Relaxed structures: P63/mmc Ti3Al(0001) on P4/nmm BaZrN2(001)

3 cells of Ti3Al(0001) on 5 of BaZrN2(001), with [11-20] along [110]; the film is strained by +2.5% and −1.3% in the plane and −0.3% along its normal. The learned potential PET-MAD placed the film on the substrate, for up to three pairs of terminations. DFT then relaxed up to 6 Å on each side of the interface, with the rest of the substrate held and the rest of the film rigid, and the same atoms of each slab alone.

The strained slab of P63/mmc Ti3Al(0001) alone (15 Al and 45 Ti atoms), relaxed in r2SCAN+rVV10:
60
Lattice="4.1627 4.1627 0 -12.488 8.3253 0 0 0 22.4" pbc="T T F"
Al 0.351 3.828 6.558
Al -5.199 5.215 6.558
Al -6.586 10.765 6.558
Ti -1.719 1.738 6.695
Ti -2.446 4.428 6.656
Ti -7.996 5.816 6.656
Ti -0.249 6.626 6.657
Ti -3.107 7.288 6.695
Ti -5.8 8.013 6.657
Ti -8.657 8.675 6.695
Ti -11.35 9.401 6.657
Ti -9.383 11.366 6.656
Ti -0.107 2.28 8.864
Al -2.888 2.906 8.918
Ti 1.898 4.287 8.864
Ti -0.847 5.025 8.858
Ti -3.652 5.674 8.864
Ti -6.397 6.413 8.858
Ti -9.203 7.062 8.864
Ti -1.495 7.83 8.864
Al -4.275 8.456 8.918
Ti -7.045 9.218 8.864
Al -9.826 9.844 8.918
Ti -7.785 11.963 8.858
Ti -1.718 1.733 11.198
Al 0.345 3.831 11.199
Ti -2.433 4.465 11.2
Al -5.205 5.219 11.199
Ti -7.983 5.853 11.2
Ti -0.277 6.611 11.199
Ti -3.105 7.283 11.198
Ti -5.827 7.999 11.199
Ti -8.655 8.671 11.198
Ti -11.378 9.386 11.199
Al -6.593 10.769 11.199
Ti -9.371 11.403 11.2
Ti -0.11 2.27 13.53
Al -2.886 2.905 13.474
Ti 1.908 4.29 13.53
Ti -0.833 5.016 13.54
Ti -3.642 5.678 13.53
Ti -6.383 6.404 13.54
Ti -9.192 7.065 13.53
Ti -1.498 7.82 13.53
Al -4.274 8.455 13.474
Ti -7.048 9.208 13.53
Al -9.824 9.843 13.474
Ti -7.77 11.954 13.54
Ti -1.773 1.782 15.744
Ti -2.452 4.392 15.749
Ti -8.002 5.78 15.749
Ti -0.224 6.622 15.745
Ti -3.16 7.333 15.744
Ti -5.774 8.01 15.745
Ti -8.71 8.72 15.744
Ti -11.324 9.398 15.745
Ti -9.39 11.33 15.749
Al 0.351 3.821 15.849
Al -5.199 5.208 15.849
Al -6.586 10.758 15.849
